Relaxed structures from a DFT study of the Σ9 (221)[1-10] symmetric tilt grain boundary in rock-salt TaC

They can include metastable forms and reference structures, such as a clean host or a free molecule. Learned potentials proposed many of the starting structures, and made any amorphous part.

One form of the boundary (32 C and 32 Ta atoms), relaxed in r2SCAN:
64
Lattice="3.155 0 0 0 9.4651 0 0 0 24.3747" pbc="T T T"
Ta 1.578 0 0.391
C 0 4.733 0.391
C 1.578 7.328 1.08
Ta 0 2.684 1.177
C 0 0.53 1.846
Ta 1.578 5.237 1.933
Ta 0 7.824 2.568
C 1.578 3.183 2.699
Ta 1.578 1.104 3.322
C 0 5.766 3.419
C 1.578 8.363 3.97
Ta 0 3.663 4.193
C 0 1.589 4.905
Ta 1.578 6.334 4.923
Ta 0 8.942 5.197
C 1.578 4.18 5.763
Ta 1.578 2.048 6.485
C 0 7.022 6.485
C 1.578 4.18 7.207
Ta 0 8.942 7.773
Ta 1.578 6.334 8.047
C 0 1.589 8.065
Ta 0 3.663 8.777
C 1.578 8.363 8.999
Ta 1.578 1.104 9.648
C 0 5.766 9.55
C 1.578 3.183 10.27
Ta 0 7.824 10.401
Ta 1.578 5.237 11.037
C 0 0.53 11.123
Ta 0 2.684 11.793
C 1.578 7.328 11.89
Ta 1.578 0 12.578
C 0 4.733 12.578
C 1.578 2.137 13.267
Ta 0 6.781 13.364
C 0 8.935 14.034
Ta 1.578 4.228 14.12
Ta 0 1.641 14.755
C 1.578 6.283 14.886
Ta 1.578 8.361 15.509
C 0 3.699 15.607
C 1.578 1.102 16.157
Ta 0 5.802 16.38
Ta 1.578 3.131 17.11
C 0 7.876 17.092
Ta 0 0.523 17.384
C 1.578 5.285 17.95
C 0 2.443 18.672
Ta 1.578 7.418 18.672
C 1.578 5.285 19.394
Ta 0 0.523 19.96
Ta 1.578 3.131 20.234
C 0 7.876 20.252
Ta 0 5.802 20.964
C 1.578 1.102 21.187
C 0 3.699 21.738
Ta 1.578 8.361 21.835
C 1.578 6.283 22.458
Ta 0 1.641 22.589
Ta 1.578 4.228 23.224
C 0 8.935 23.311
Ta 0 6.781 23.98
C 1.578 2.137 24.077

One form of the boundary (32 C and 32 Ta atoms), relaxed in r2SCAN:
64
Lattice="3.155 0 0 0 9.4651 0 0 0 24.6471" pbc="T T T"
C 0.789 4.464 0.358
Ta 2.366 9.212 0.396
Ta 0.789 2.395 1.121
C 2.366 7.082 1.09
C 0.789 0.248 1.865
Ta 2.366 4.986 1.878
C 2.366 2.876 2.64
Ta 0.789 7.589 2.613
C 0.789 5.511 3.337
Ta 2.366 0.778 3.364
C 2.366 8.116 4.031
Ta 0.789 3.373 4.067
C 0.789 1.304 4.838
Ta 2.366 5.98 4.823
Ta 0.789 8.577 5.459
C 0.789 4.401 5.952
C 2.366 7.309 6.655
Ta 0.789 2.269 6.797
C 0.789 4.444 7.353
Ta 2.366 9.231 7.785
Ta 0.789 6.667 8.128
C 2.366 1.876 8.186
Ta 2.366 3.941 8.961
C 0.789 8.649 9.084
C 2.366 6.054 9.648
Ta 0.789 1.344 9.739
C 0.789 3.457 10.411
Ta 2.366 8.118 10.497
Ta 0.789 5.547 11.169
C 2.366 0.807 11.25
Ta 2.366 2.95 11.899
C 0.789 7.63 11.979
Ta 0.789 0.253 12.719
C 2.366 5.001 12.681
C 0.789 2.383 13.414
Ta 2.366 7.07 13.444
Ta 0.789 4.48 14.201
C 2.366 9.217 14.188
Ta 2.366 1.876 14.937
C 0.789 6.589 14.964
C 2.366 3.954 15.66
Ta 0.789 8.687 15.688
C 0.789 1.349 16.354
Ta 2.366 6.092 16.39
Ta 0.789 3.485 17.147
C 2.366 8.161 17.162
Ta 2.366 0.888 17.783
C 2.366 5.064 18.275
C 0.789 2.156 18.978
Ta 2.366 7.196 19.121
C 2.366 5.021 19.677
Ta 0.789 0.234 20.108
Ta 2.366 2.798 20.452
C 0.789 7.589 20.51
Ta 0.789 5.524 21.284
C 2.366 0.816 21.407
C 0.789 3.411 21.972
Ta 2.366 8.121 22.062
C 2.366 6.008 22.734
Ta 0.789 1.347 22.821
Ta 2.366 3.918 23.492
C 0.789 8.658 23.574
Ta 0.789 6.516 24.223
C 2.366 1.835 24.302

One form of the boundary (34 C and 34 Ta atoms), relaxed in r2SCAN:
68
Lattice="3.155 0 0 0 9.4651 0 0 0 25.8976" pbc="T T T"
Ta 0 1.151 0.304
C 1.578 5.858 0.258
Ta 1.578 3.746 1.031
C 0 8.496 1.057
C 1.578 1.669 1.746
Ta 0 6.409 1.8
C 0 4.295 2.429
Ta 1.578 9.018 2.497
Ta 0 2.2 3.182
C 1.578 6.852 3.22
Ta 1.578 4.759 3.959
Ta 0 7.296 4.713
C 0 3.51 5.045
Ta 1.578 0.436 5.231
C 0 2.048 5.414
C 1.578 6.145 5.873
C 0 8.735 6.338
Ta 1.578 3.44 6.646
C 1.578 5.553 7.194
Ta 0 1.038 7.558
Ta 1.578 7.727 7.571
C 0 3.085 8.128
C 1.578 0.375 8.823
Ta 0 5.165 8.766
C 0 7.3 9.325
Ta 1.578 2.596 9.582
C 1.578 4.687 10.234
Ta 0 9.344 10.259
Ta 1.578 6.77 10.894
C 0 2.007 11.055
Ta 0 4.14 11.694
C 1.578 8.824 11.749
C 0 6.232 12.431
Ta 1.578 1.451 12.499
C 1.578 3.607 13.207
Ta 0 8.315 13.253
C 0 0.969 14.006
Ta 1.578 5.719 13.98
Ta 0 3.056 14.749
C 1.578 7.796 14.695
Ta 1.578 0.447 15.446
C 0 5.17 15.378
Ta 0 7.265 16.131
C 1.578 2.613 16.169
Ta 1.578 4.706 16.907
Ta 0 2.169 17.662
C 0 5.955 17.994
Ta 1.578 9.029 18.18
C 0 7.417 18.363
C 1.578 3.32 18.822
C 0 0.731 19.287
Ta 1.578 6.025 19.595
C 1.578 3.912 20.143
Ta 1.578 1.738 20.52
Ta 0 8.427 20.507
C 0 6.38 21.076
Ta 0 4.301 21.715
C 1.578 9.09 21.772
C 0 2.165 22.274
Ta 1.578 6.869 22.53
Ta 0 0.121 23.207
C 1.578 4.778 23.183
Ta 1.578 2.695 23.843
C 0 7.458 24.003
Ta 0 5.325 24.643
C 1.578 0.641 24.698
C 0 3.233 25.38
Ta 1.578 8.014 25.447

One form of the boundary (66 C and 66 Ta atoms), relaxed in r2SCAN:
132
Lattice="6.31 0 0 3.155 9.4651 0 0 0 25.5672" pbc="T T T"
C 3.945 3.92 0.363
C 7.097 3.92 0.363
Ta 5.521 8.675 0.407
Ta 8.677 8.689 0.402
C 2.362 6.567 1.115
C 5.524 6.577 1.115
Ta 0.78 1.825 1.169
Ta 3.95 1.836 1.163
Ta 5.519 4.44 1.823
Ta 2.369 4.45 1.878
C 3.946 9.205 1.903
C 7.095 9.21 1.909
C 2.366 2.34 2.63
C 5.523 2.338 2.624
Ta 7.148 7.128 2.626
Ta 3.892 7.135 2.651
C 3.841 4.968 3.311
C 7.201 4.969 3.316
Ta 2.364 0.242 3.389
Ta 5.517 0.24 3.392
Ta 3.945 2.89 4.121
Ta 7.1 2.882 4.118
C 5.524 7.633 4.099
C 8.673 7.614 4.219
Ta 5.519 5.497 4.394
Ta 2.368 5.449 4.777
C 0.793 0.762 4.953
C 3.944 0.76 4.952
C 2.366 3.42 5.619
Ta 3.996 8.125 5.59
Ta 7.048 8.123 5.588
C 5.52 3.59 5.66
C 3.963 0.749 6.396
C 0.763 0.751 6.398
Ta 5.52 5.533 6.924
Ta 3.903 3.006 7.162
Ta 7.139 3.006 7.161
C 5.521 7.643 7.217
Ta 2.368 0.226 7.901
Ta 5.523 0.349 7.959
C 3.909 4.997 8.046
C 7.131 4.997 8.046
C 2.366 2.386 8.662
C 5.522 2.372 8.655
Ta 3.967 7.09 8.787
Ta 7.072 7.088 8.788
Ta 2.365 4.511 9.401
C 3.942 9.23 9.392
C 7.101 9.228 9.394
Ta 5.521 4.386 9.591
Ta 0.809 1.838 10.152
Ta 3.925 1.842 10.151
C 2.362 6.584 10.204
C 5.524 6.61 10.185
Ta 5.52 8.741 10.899
Ta 8.677 8.702 10.889
C 3.937 3.941 10.969
C 7.106 3.938 10.968
C 2.367 1.325 11.685
C 5.52 1.32 11.674
Ta 3.936 6.096 11.659
Ta 7.106 6.09 11.681
Ta 2.367 3.432 12.353
C 3.942 8.173 12.425
C 7.102 8.175 12.426
Ta 5.525 3.417 12.456
C 2.368 5.545 13.146
C 5.52 5.545 13.146
Ta 0.788 0.776 13.185
Ta 3.944 0.79 13.19
C 3.941 2.888 13.899
C 7.103 2.898 13.898
Ta 5.515 7.629 13.947
Ta 8.685 7.64 13.952
Ta 3.946 5.025 14.607
C 2.37 0.255 14.692
C 5.519 0.26 14.686
Ta 7.096 5.015 14.661
Ta 2.317 2.337 15.41
Ta 5.573 2.33 15.435
C 3.942 7.127 15.408
C 7.099 7.125 15.414
C 2.264 4.496 16.099
C 5.624 4.497 16.094
Ta 3.948 9.226 16.176
Ta 7.101 9.223 16.172
C 3.941 1.832 16.883
Ta 2.365 6.583 16.901
Ta 5.52 6.576 16.905
C 0.792 1.851 17.003
Ta 3.946 3.968 17.178
Ta 7.097 4.016 17.561
C 5.521 8.705 17.735
C 8.672 8.703 17.737
Ta 2.417 1.342 18.372
Ta 5.469 1.34 18.374
C 3.945 5.875 18.443
C 7.099 6.046 18.403
C 5.502 8.716 19.179
C 8.702 8.714 19.181
Ta 3.945 3.932 19.708
Ta 2.326 6.459 19.944
Ta 5.562 6.459 19.946
C 3.944 1.822 20.001
Ta 3.942 9.116 20.742
Ta 7.097 9.239 20.685
C 2.334 4.468 20.83
C 5.557 4.468 20.83
C 3.943 7.093 21.439
C 7.099 7.079 21.445
Ta 2.393 2.377 21.571
Ta 5.498 2.375 21.571
C 2.364 0.237 22.178
C 5.523 0.235 22.175
Ta 7.1 4.954 22.185
Ta 3.944 5.079 22.375
Ta 5.54 7.623 22.935
Ta 8.656 7.627 22.935
C 3.941 2.855 22.969
C 7.103 2.881 22.987
Ta 3.946 0.724 23.682
Ta 0.788 0.763 23.673
C 2.359 5.527 23.751
C 5.528 5.524 23.753
Ta 5.529 3.369 24.442
Ta 2.359 3.376 24.464
C 3.945 8.145 24.457
C 7.098 8.14 24.469
Ta 7.098 6.033 25.137
C 2.363 1.29 25.209
C 5.523 1.292 25.209
Ta 3.94 6.048 25.239

One form of the boundary (32 C and 32 Ta atoms), relaxed in r2SCAN:
64
Lattice="3.155 0 0 0 9.4651 0 0 0 24.7664" pbc="T T T"
C 2.366 3.81 0.394
Ta 0.789 8.537 0.396
Ta 2.366 1.724 1.113
C 0.789 6.411 1.129
C 2.366 9.028 1.834
Ta 0.789 4.346 1.968
C 0.789 2.246 2.616
Ta 2.366 6.932 2.645
Ta 0.789 0.128 3.23
C 2.366 4.863 3.451
Ta 2.366 2.683 4.037
C 0.789 7.46 4.13
C 2.366 0.624 4.66
Ta 0.789 5.323 4.932
Ta 2.366 8.079 5.496
C 2.366 0.987 6.04
C 2.366 6.212 6.414
Ta 2.366 3.014 6.967
C 2.366 5.147 7.322
Ta 0.789 0.44 7.614
C 0.789 2.508 8.3
Ta 2.366 7.241 8.397
Ta 0.789 4.61 9.073
C 2.366 9.337 9.059
Ta 2.366 1.978 9.772
C 0.789 6.738 9.756
C 2.366 4.091 10.531
Ta 0.789 8.825 10.512
Ta 2.366 6.202 11.24
C 0.789 1.469 11.276
Ta 0.789 3.583 12.013
C 2.366 8.291 12.019
Ta 2.366 0.928 12.78
C 0.789 5.656 12.777
C 2.366 3.054 13.512
Ta 0.789 7.741 13.496
C 0.789 0.437 14.217
Ta 2.366 5.119 14.351
Ta 0.789 2.533 15.028
C 2.366 7.219 14.999
Ta 2.366 9.338 15.613
C 0.789 4.602 15.834
Ta 0.789 6.782 16.42
C 2.366 2.005 16.513
C 0.789 8.841 17.044
Ta 2.366 4.142 17.315
Ta 0.789 1.386 17.879
C 0.789 8.478 18.423
C 0.789 3.253 18.798
Ta 0.789 6.451 19.35
C 0.789 4.318 19.705
Ta 2.366 9.025 19.997
C 2.366 6.957 20.683
Ta 0.789 2.224 20.78
C 0.789 0.128 21.442
Ta 2.366 4.855 21.456
C 2.366 2.727 22.14
Ta 0.789 7.487 22.155
Ta 2.366 0.64 22.895
C 0.789 5.374 22.915
Ta 0.789 3.263 23.623
C 2.366 7.996 23.659
C 0.789 1.174 24.402
Ta 2.366 5.882 24.396

The cleaved cell (32 C and 32 Ta atoms), relaxed in r2SCAN with forces of up to 0.12 eV/Å left:
64
Lattice="3.155 0 0 0 9.4651 0 0 0 37.3747" pbc="T T F"
Ta 1.555 8.476 6.537
C 3.133 0.583 6.666
C 3.133 7.19 7.482
Ta 1.555 1.913 7.748
C 1.555 4.138 8.336
Ta 1.555 6.242 8.844
Ta 3.133 9.029 8.751
C 3.133 1.64 9.217
Ta 3.133 3.728 9.735
C 1.555 8.366 10.026
C 3.133 5.798 10.503
Ta 1.555 1.149 10.716
C 1.555 3.206 11.358
Ta 3.133 7.838 11.421
Ta 1.555 5.249 12.071
C 3.133 0.548 12.169
Ta 3.133 2.694 12.889
C 1.555 7.344 12.903
C 3.133 4.759 13.607
Ta 1.555 9.457 13.618
C 1.555 2.147 14.32
Ta 3.133 6.807 14.369
Ta 1.555 4.258 15.15
C 3.133 8.949 15.077
Ta 3.133 1.663 15.783
C 1.555 6.305 15.92
C 3.133 3.725 16.641
Ta 1.555 8.375 16.56
C 1.555 1.119 17.2
Ta 3.133 5.817 17.433
C 3.133 7.897 18.13
Ta 1.555 3.151 18.152
Ta 3.133 0.552 18.422
C 1.555 5.3 18.998
C 3.133 2.469 19.712
Ta 1.555 7.443 19.709
C 1.555 5.313 20.442
Ta 3.133 0.55 21.003
Ta 1.555 3.15 21.272
C 3.133 7.905 21.297
Ta 3.133 5.836 22.011
C 1.555 1.121 22.232
C 3.133 3.719 22.776
Ta 1.555 8.384 22.856
C 1.555 6.309 23.499
Ta 3.133 1.643 23.65
Ta 1.555 4.254 24.236
C 3.133 8.966 24.366
Ta 3.133 6.836 24.999
C 1.555 2.156 25.114
C 3.133 4.749 25.773
Ta 1.555 0.009 25.869
C 1.555 7.365 26.502
Ta 3.133 2.666 26.6
C 3.133 0.579 27.331
Ta 1.555 5.262 27.269
C 1.555 3.18 28.098
Ta 3.133 7.968 28.067
Ta 1.555 0.998 28.699
C 3.133 5.804 28.754
C 1.555 8.453 29.475
Ta 3.133 3.809 29.662
Ta 1.555 6.356 30.039
C 1.555 4.472 30.838

The cleaved cell (32 C and 32 Ta atoms, net moment 0.5 μB), relaxed in r2SCAN with forces of up to 0.13 eV/Å left:
64
Lattice="3.155 0 0 0 9.4651 0 0 0 37.3747" pbc="T T F"
C 0.002 7.003 7.127
Ta 1.58 2.207 7.238
C 1.58 4.128 7.809
Ta 0.002 8.869 7.844
Ta 1.58 6.279 8.247
C 0.002 1.624 8.49
C 1.58 8.416 9.222
Ta 0.002 3.738 9.297
Ta 1.58 1.106 9.995
C 0.002 5.801 9.953
Ta 0.002 7.836 10.699
C 1.58 3.17 10.759
C 0.002 0.529 11.474
Ta 1.58 5.261 11.504
Ta 0.002 2.666 12.226
C 1.58 7.355 12.219
Ta 1.58 9.44 12.947
C 0.002 4.736 12.999
C 1.58 2.124 13.677
Ta 0.002 6.811 13.726
C 0.002 8.939 14.41
Ta 1.58 4.235 14.51
Ta 0.002 1.627 15.146
C 1.58 6.294 15.258
Ta 1.58 8.365 15.898
C 0.002 3.698 16.002
C 1.58 1.102 16.558
Ta 0.002 5.806 16.777
Ta 1.58 3.138 17.505
C 0.002 7.879 17.478
Ta 0.002 0.523 17.779
C 1.58 5.284 18.344
C 0.002 2.445 19.065
Ta 1.58 7.411 19.066
C 1.58 5.285 19.795
Ta 0.002 0.518 20.358
Ta 1.58 3.123 20.611
C 0.002 7.871 20.641
Ta 0.002 5.801 21.361
C 1.58 1.099 21.573
C 0.002 3.699 22.129
Ta 1.58 8.358 22.219
C 1.58 6.279 22.86
Ta 0.002 1.642 22.988
Ta 1.58 4.224 23.624
C 0.002 8.923 23.704
C 1.58 2.124 24.448
Ta 0.002 6.783 24.374
C 0.002 4.732 25.151
Ta 1.58 9.455 25.165
Ta 0.002 2.638 25.899
C 1.58 7.344 25.881
C 0.002 0.524 26.618
Ta 1.58 5.202 26.665
C 1.58 3.167 27.434
Ta 0.002 7.924 27.389
Ta 1.58 1.089 28.072
C 0.002 5.779 28.145
C 1.58 8.444 28.884
Ta 0.002 3.629 29.128
Ta 1.58 6.225 29.524
C 0.002 1.485 29.568
Ta 0.002 9.031 30.137
C 1.58 4.364 30.248
